Relaxed structures from a DFT study of these cases:
- a 2-atom Mo cluster on Cu(100)
- a single Mo adatom on Cu(100)
- a 3-atom Mo cluster on Cu(100)
- a 4-atom Mo cluster on Cu(100)
- a 5-atom Mo cluster on Cu(100)
- a 6-atom Mo cluster on Cu(100)

They can include metastable forms and reference structures, such as a clean host or a free molecule. Learned potentials proposed many of the starting structures, and made any amorphous part.

A slab (Cu80Mo6, net moment 1.1 μB), relaxed in r2SCAN+rVV10 with the first 32 atoms held:
86
Lattice="10.0709 0 0 0 10.0709 0 0 0 25.6" pbc="T T F"
Cu 0 0 2
Cu 2.518 0 2
Cu 5.035 0 2
Cu 7.553 0 2
Cu 0 2.518 2
Cu 2.518 2.518 2
Cu 5.035 2.518 2
Cu 7.553 2.518 2
Cu 0 5.035 2
Cu 2.518 5.035 2
Cu 5.035 5.035 2
Cu 7.553 5.035 2
Cu 0 7.553 2
Cu 2.518 7.553 2
Cu 5.035 7.553 2
Cu 7.553 7.553 2
Cu 1.259 1.259 3.78
Cu 3.777 1.259 3.78
Cu 6.294 1.259 3.78
Cu 8.812 1.259 3.78
Cu 1.259 3.777 3.78
Cu 3.777 3.777 3.78
Cu 6.294 3.777 3.78
Cu 8.812 3.777 3.78
Cu 1.259 6.294 3.78
Cu 3.777 6.294 3.78
Cu 6.294 6.294 3.78
Cu 8.812 6.294 3.78
Cu 1.259 8.812 3.78
Cu 3.777 8.812 3.78
Cu 6.294 8.812 3.78
Cu 8.812 8.812 3.78
Cu 0.006 0.024 5.564
Cu 2.552 0.026 5.555
Cu 7.545 0.002 5.568
Cu 0.003 2.524 5.563
Cu 2.514 2.526 5.565
Cu 5.021 2.493 5.565
Cu 7.543 2.501 5.562
Cu -0.001 5.033 5.554
Cu 2.513 5.03 5.562
Cu 5.019 5.028 5.578
Cu 7.533 5.023 5.565
Cu 5.041 7.549 5.585
Cu 0.011 7.566 5.564
Cu 2.534 7.557 5.558
Cu 7.542 7.554 5.56
Cu 5.049 10.058 5.59
Cu 6.248 3.725 7.323
Cu 8.797 3.766 7.324
Cu 1.27 6.292 7.324
Cu 8.809 6.283 7.283
Cu 8.802 8.838 7.31
Cu 1.327 8.875 7.282
Cu 6.305 1.22 7.389
Cu 1.282 1.309 7.354
Cu 3.788 1.251 7.388
Cu 8.814 1.275 7.356
Cu 1.229 3.807 7.379
Cu 3.732 3.764 7.363
Cu 3.75 6.289 7.359
Cu 6.282 6.285 7.366
Cu 3.803 8.804 7.381
Cu 6.326 8.773 7.411
Cu 0.095 7.678 8.907
Cu 7.46 4.914 9.02
Cu 2.543 0.003 9.121
Cu 0.059 0.101 9.062
Cu 2.504 2.537 9.117
Cu 5.033 2.5 9.117
Cu 7.551 2.482 9.139
Cu 10.042 2.578 9.141
Cu 4.933 4.986 9.104
Cu 9.994 5.077 9.133
Cu 4.974 7.515 9.142
Cu 2.439 5.071 9.168
Cu 7.737 7.424 9.163
Cu 2.498 7.556 9.164
Cu 5.072 10.042 9.171
Cu 7.61 10.062 9.169
Mo 6.277 6.205 11.014
Mo 6.478 8.527 11.085
Mo 9.139 8.853 11.084
Mo 0.074 6.721 11.183
Mo 8.398 5.232 11.349
Mo 7.992 7.57 12.664

A slab (Cu80Mo6), relaxed in r2SCAN+rVV10 with the first 32 atoms held:
86
Lattice="10.0709 0 0 0 10.0709 0 0 0 25.6" pbc="T T F"
Cu 0 0 2
Cu 2.518 0 2
Cu 5.035 0 2
Cu 7.553 0 2
Cu 0 2.518 2
Cu 2.518 2.518 2
Cu 5.035 2.518 2
Cu 7.553 2.518 2
Cu 0 5.035 2
Cu 2.518 5.035 2
Cu 5.035 5.035 2
Cu 7.553 5.035 2
Cu 0 7.553 2
Cu 2.518 7.553 2
Cu 5.035 7.553 2
Cu 7.553 7.553 2
Cu 1.259 1.259 3.78
Cu 3.777 1.259 3.78
Cu 6.294 1.259 3.78
Cu 8.812 1.259 3.78
Cu 1.259 3.777 3.78
Cu 3.777 3.777 3.78
Cu 6.294 3.777 3.78
Cu 8.812 3.777 3.78
Cu 1.259 6.294 3.78
Cu 3.777 6.294 3.78
Cu 6.294 6.294 3.78
Cu 8.812 6.294 3.78
Cu 1.259 8.812 3.78
Cu 3.777 8.812 3.78
Cu 6.294 8.812 3.78
Cu 8.812 8.812 3.78
Cu 2.517 0.002 5.563
Cu 5.039 0.003 5.555
Cu 2.494 2.528 5.553
Cu 5.027 2.534 5.567
Cu 7.556 2.521 5.565
Cu 10.061 2.522 5.58
Cu 7.557 5.026 5.58
Cu 10.055 5.02 5.597
Cu 2.485 5.063 5.552
Cu 5.032 5.056 5.567
Cu 0.028 7.522 5.552
Cu 7.564 7.53 5.553
Cu 2.524 7.559 5.566
Cu 5.038 7.552 5.563
Cu 0.02 10.068 5.567
Cu 7.57 10.063 5.567
Cu 3.75 1.268 7.308
Cu 6.307 1.272 7.319
Cu 3.706 3.841 7.281
Cu 8.878 8.743 7.282
Cu 6.305 8.785 7.309
Cu 1.265 1.271 7.368
Cu 8.82 1.256 7.356
Cu 8.76 3.726 7.439
Cu 1.225 3.769 7.387
Cu 6.291 3.785 7.355
Cu 1.258 6.293 7.39
Cu 3.774 6.341 7.364
Cu 6.307 6.301 7.368
Cu 8.805 6.262 7.387
Cu 1.307 8.809 7.365
Cu 3.799 8.832 7.362
Cu 4.827 2.646 8.962
Cu 7.683 9.865 8.964
Cu 5.09 0.053 9.059
Cu 2.528 5.023 9.111
Cu 5.012 5.135 9.095
Cu 2.53 7.563 9.118
Cu 10.061 7.565 9.111
Cu 0.101 10.05 9.099
Cu 2.597 0.029 9.159
Cu 0.007 2.506 9.195
Cu 2.457 2.502 9.175
Cu 0.011 5.047 9.16
Cu 7.54 5.045 9.193
Cu 7.541 7.496 9.173
Cu 5.068 7.628 9.161
Mo 7.337 2.305 9.547
Cu 8.859 3.828 10.92
Mo 8.814 1.06 11.061
Mo 6.09 3.785 11.059
Mo 5.003 1.532 11.228
Mo 6.565 10.044 11.229
Mo 7.365 2.339 12.394

A slab (Cu80Mo6), relaxed in RPBE with the first 32 atoms held:
86
Lattice="10.3891 0 0 0 10.3891 0 0 0 26.409" pbc="T T F"
Cu 0 0 2.063
Cu 2.598 0 2.063
Cu 5.194 0 2.063
Cu 7.792 0 2.063
Cu 0 2.598 2.063
Cu 2.598 2.598 2.063
Cu 5.194 2.598 2.063
Cu 7.792 2.598 2.063
Cu 0 5.194 2.063
Cu 2.598 5.194 2.063
Cu 5.194 5.194 2.063
Cu 7.792 5.194 2.063
Cu 0 7.792 2.063
Cu 2.598 7.792 2.063
Cu 5.194 7.792 2.063
Cu 7.792 7.792 2.063
Cu 1.299 1.299 3.9
Cu 3.896 1.299 3.9
Cu 6.493 1.299 3.9
Cu 9.091 1.299 3.9
Cu 1.299 3.896 3.9
Cu 3.896 3.896 3.9
Cu 6.493 3.896 3.9
Cu 9.091 3.896 3.9
Cu 1.299 6.493 3.9
Cu 3.896 6.493 3.9
Cu 6.493 6.493 3.9
Cu 9.091 6.493 3.9
Cu 1.299 9.091 3.9
Cu 3.896 9.091 3.9
Cu 6.493 9.091 3.9
Cu 9.091 9.091 3.9
Cu 2.6 2.586 5.729
Cu 5.214 2.588 5.732
Cu 7.796 2.596 5.74
Cu 10.38 2.593 5.732
Cu 2.6 5.206 5.729
Cu 5.214 5.204 5.733
Cu 7.796 5.196 5.74
Cu 10.38 5.199 5.732
Cu 2.59 7.801 5.733
Cu 5.199 7.802 5.738
Cu 7.792 7.796 5.746
Cu 10.375 7.797 5.744
Cu 2.59 10.38 5.733
Cu 5.199 10.379 5.738
Cu 7.792 10.386 5.746
Cu 10.375 10.384 5.744
Cu 3.903 1.276 7.543
Cu 1.295 3.896 7.522
Cu 3.929 3.896 7.511
Cu 3.903 6.516 7.543
Cu 1.288 1.292 7.557
Cu 6.496 1.282 7.581
Cu 9.1 1.306 7.599
Cu 6.502 3.896 7.58
Cu 9.112 3.896 7.59
Cu 1.288 6.5 7.557
Cu 6.496 6.511 7.581
Cu 9.1 6.486 7.6
Cu 1.283 9.091 7.585
Cu 3.878 9.091 7.594
Cu 6.456 9.091 7.615
Cu 9.076 9.091 7.605
Cu 2.628 2.617 9.264
Cu 2.627 5.175 9.264
Cu 7.764 -0.001 9.374
Cu 10.363 0.004 9.412
Cu 0.004 2.627 9.448
Cu 5.248 2.551 9.375
Cu 7.809 2.6 9.364
Cu 0.004 5.165 9.448
Cu 5.248 5.241 9.375
Cu 7.809 5.192 9.364
Cu 2.574 7.825 9.411
Cu 7.764 7.793 9.374
Cu 10.363 7.788 9.413
Cu 2.574 10.356 9.411
Cu 5.143 7.793 9.459
Cu 5.143 10.388 9.459
Mo 1.346 1.39 11.363
Mo 3.522 1.477 11.432
Mo 4.209 3.896 11.367
Mo 3.522 6.315 11.432
Mo 1.346 6.402 11.364
Mo 1.87 3.896 11.477

A slab (Cu80Mo6), relaxed in PBEsol with the first 32 atoms held:
86
Lattice="10.08 0 0 0 10.08 0 0 0 25.623" pbc="T T F"
Cu 0 0 2.002
Cu 2.52 0 2.002
Cu 5.04 0 2.002
Cu 7.56 0 2.002
Cu 0 2.52 2.002
Cu 2.52 2.52 2.002
Cu 5.04 2.52 2.002
Cu 7.56 2.52 2.002
Cu 0 5.04 2.002
Cu 2.52 5.04 2.002
Cu 5.04 5.04 2.002
Cu 7.56 5.04 2.002
Cu 0 7.56 2.002
Cu 2.52 7.56 2.002
Cu 5.04 7.56 2.002
Cu 7.56 7.56 2.002
Cu 1.26 1.26 3.783
Cu 3.78 1.26 3.783
Cu 6.3 1.26 3.783
Cu 8.82 1.26 3.783
Cu 1.26 3.78 3.783
Cu 3.78 3.78 3.783
Cu 6.3 3.78 3.783
Cu 8.82 3.78 3.783
Cu 1.26 6.3 3.783
Cu 3.78 6.3 3.783
Cu 6.3 6.3 3.783
Cu 8.82 6.3 3.783
Cu 1.26 8.82 3.783
Cu 3.78 8.82 3.783
Cu 6.3 8.82 3.783
Cu 8.82 8.82 3.783
Cu 2.522 2.51 5.564
Cu 5.058 2.512 5.564
Cu 7.564 2.519 5.569
Cu 10.072 2.516 5.564
Cu 2.522 5.05 5.565
Cu 5.058 5.049 5.564
Cu 7.564 5.041 5.569
Cu 10.072 5.044 5.564
Cu 2.512 7.567 5.565
Cu 5.044 7.569 5.566
Cu 7.56 7.562 5.572
Cu 10.067 7.563 5.573
Cu 2.512 10.073 5.565
Cu 5.044 10.071 5.566
Cu 7.56 10.078 5.572
Cu 10.067 10.077 5.573
Cu 3.789 1.236 7.324
Cu 1.246 1.254 7.342
Cu 1.251 3.78 7.308
Cu 3.817 3.78 7.297
Cu 1.246 6.307 7.342
Cu 3.789 6.324 7.325
Cu 6.307 1.241 7.354
Cu 8.825 1.267 7.374
Cu 6.314 3.78 7.356
Cu 8.835 3.78 7.363
Cu 6.307 6.319 7.354
Cu 8.825 6.293 7.375
Cu 1.24 8.82 7.354
Cu 3.77 8.82 7.36
Cu 6.27 8.82 7.384
Cu 8.798 8.82 7.372
Cu 2.55 2.537 8.996
Cu 2.55 5.023 8.996
Cu 5.101 2.469 9.094
Cu 7.577 2.522 9.1
Cu 7.577 5.038 9.1
Cu 5.101 5.091 9.094
Cu 2.501 7.601 9.121
Cu 7.531 7.562 9.106
Cu 10.043 7.567 9.132
Cu 2.501 10.039 9.121
Cu 7.531 10.079 9.106
Cu 10.043 10.073 9.132
Cu 10.071 2.55 9.173
Cu 10.071 5.011 9.173
Cu 5.002 7.569 9.181
Cu 5.002 10.071 9.181
Mo 1.28 1.31 11.017
Mo 4.11 3.78 11.038
Mo 1.28 6.251 11.017
Mo 3.447 1.401 11.094
Mo 3.447 6.159 11.094
Mo 1.786 3.78 11.156

A slab (Cu80Mo6), relaxed in RPBE with the first 32 atoms held:
86
Lattice="10.3891 0 0 0 10.3891 0 0 0 26.409" pbc="T T F"
Cu 0 0 2.063
Cu 2.598 0 2.063
Cu 5.194 0 2.063
Cu 7.792 0 2.063
Cu 0 2.598 2.063
Cu 2.598 2.598 2.063
Cu 5.194 2.598 2.063
Cu 7.792 2.598 2.063
Cu 0 5.194 2.063
Cu 2.598 5.194 2.063
Cu 5.194 5.194 2.063
Cu 7.792 5.194 2.063
Cu 0 7.792 2.063
Cu 2.598 7.792 2.063
Cu 5.194 7.792 2.063
Cu 7.792 7.792 2.063
Cu 1.299 1.299 3.9
Cu 3.896 1.299 3.9
Cu 6.493 1.299 3.9
Cu 9.091 1.299 3.9
Cu 1.299 3.896 3.9
Cu 3.896 3.896 3.9
Cu 6.493 3.896 3.9
Cu 9.091 3.896 3.9
Cu 1.299 6.493 3.9
Cu 3.896 6.493 3.9
Cu 6.493 6.493 3.9
Cu 9.091 6.493 3.9
Cu 1.299 9.091 3.9
Cu 3.896 9.091 3.9
Cu 6.493 9.091 3.9
Cu 9.091 9.091 3.9
Cu 0.003 0.025 5.732
Cu 2.629 0.026 5.724
Cu 7.785 0.001 5.74
Cu 0.001 2.606 5.737
Cu 2.591 2.607 5.737
Cu 5.182 2.576 5.739
Cu 7.781 2.581 5.734
Cu 2.591 5.188 5.734
Cu 7.772 5.184 5.737
Cu 10.386 5.192 5.726
Cu 0.01 7.803 5.733
Cu 2.613 7.795 5.727
Cu 7.782 7.79 5.731
Cu 5.182 5.188 5.752
Cu 5.204 7.785 5.759
Cu 5.209 10.377 5.758
Cu 9.089 6.481 7.513
Cu 9.082 9.111 7.533
Cu 1.362 9.154 7.499
Cu 1.317 1.346 7.577
Cu 3.906 1.291 7.606
Cu 6.503 1.255 7.613
Cu 9.091 1.309 7.581
Cu 1.26 3.933 7.61
Cu 3.851 3.886 7.585
Cu 6.454 3.853 7.556
Cu 9.069 3.893 7.558
Cu 1.302 6.489 7.551
Cu 3.871 6.487 7.578
Cu 6.494 6.482 7.607
Cu 6.53 9.047 7.633
Cu 3.923 9.087 7.594
Cu 0.11 7.927 9.185
Cu 0.049 0.097 9.347
Cu 7.699 5.064 9.338
Cu 2.617 0.003 9.38
Cu 2.583 2.615 9.377
Cu 5.188 2.581 9.377
Cu 7.787 2.553 9.397
Cu 10.362 2.654 9.396
Cu 2.512 5.228 9.43
Cu 5.086 5.151 9.379
Cu 10.29 5.242 9.449
Cu 2.581 7.796 9.414
Cu 5.114 7.764 9.403
Cu 5.229 10.36 9.442
Cu 8.01 7.652 9.461
Cu 7.847 10.375 9.451
Mo 6.451 6.448 11.296
Mo 6.67 8.775 11.373
Mo 9.373 9.087 11.411
Mo 10.334 6.964 11.511
Mo 8.562 5.469 11.762
Mo 8.154 7.814 13.011

A slab (Cu80Mo6), relaxed in PBEsol with the first 32 atoms held:
86
Lattice="10.08 0 0 0 10.08 0 0 0 25.623" pbc="T T F"
Cu 0 0 2.002
Cu 2.52 0 2.002
Cu 5.04 0 2.002
Cu 7.56 0 2.002
Cu 0 2.52 2.002
Cu 2.52 2.52 2.002
Cu 5.04 2.52 2.002
Cu 7.56 2.52 2.002
Cu 0 5.04 2.002
Cu 2.52 5.04 2.002
Cu 5.04 5.04 2.002
Cu 7.56 5.04 2.002
Cu 0 7.56 2.002
Cu 2.52 7.56 2.002
Cu 5.04 7.56 2.002
Cu 7.56 7.56 2.002
Cu 1.26 1.26 3.783
Cu 3.78 1.26 3.783
Cu 6.3 1.26 3.783
Cu 8.82 1.26 3.783
Cu 1.26 3.78 3.783
Cu 3.78 3.78 3.783
Cu 6.3 3.78 3.783
Cu 8.82 3.78 3.783
Cu 1.26 6.3 3.783
Cu 3.78 6.3 3.783
Cu 6.3 6.3 3.783
Cu 8.82 6.3 3.783
Cu 1.26 8.82 3.783
Cu 3.78 8.82 3.783
Cu 6.3 8.82 3.783
Cu 8.82 8.82 3.783
Cu 0.005 0.024 5.563
Cu 2.554 0.025 5.555
Cu 7.549 0.003 5.569
Cu 0.004 2.526 5.563
Cu 2.519 2.529 5.566
Cu 5.027 2.497 5.568
Cu 7.549 2.504 5.564
Cu 0 5.037 5.554
Cu 2.517 5.035 5.564
Cu 5.025 5.034 5.581
Cu 7.538 5.028 5.567
Cu 0.01 7.572 5.566
Cu 2.536 7.563 5.56
Cu 5.045 7.556 5.589
Cu 7.547 7.559 5.564
Cu 5.054 10.067 5.592
Cu 6.256 3.732 7.328
Cu 8.806 3.767 7.323
Cu 1.271 6.293 7.325
Cu 8.816 6.283 7.284
Cu 1.328 8.884 7.28
Cu 8.805 8.851 7.304
Cu 6.312 1.22 7.393
Cu 1.285 1.308 7.353
Cu 3.794 1.252 7.386
Cu 8.824 1.276 7.357
Cu 1.234 3.809 7.379
Cu 3.738 3.771 7.366
Cu 3.752 6.295 7.365
Cu 6.284 6.292 7.377
Cu 3.805 8.812 7.383
Cu 6.326 8.781 7.417
Cu 0.084 7.684 8.89
Cu 7.475 4.918 9.027
Cu 2.549 0.004 9.118
Cu 0.064 0.099 9.065
Cu 2.508 2.539 9.111
Cu 5.037 2.502 9.112
Cu 7.559 2.486 9.136
Cu 10.055 2.573 9.134
Cu 4.939 4.99 9.111
Cu 10.004 5.066 9.134
Cu 2.441 5.077 9.171
Cu 7.749 7.433 9.155
Cu 4.951 7.528 9.154
Cu 2.481 7.565 9.168
Cu 5.078 10.053 9.178
Cu 7.622 10.077 9.174
Mo 6.292 6.225 10.983
Mo 6.492 8.533 11.041
Mo 0.078 6.716 11.148
Mo 9.154 8.834 11.055
Mo 8.409 5.238 11.354
Mo 8.01 7.539 12.626
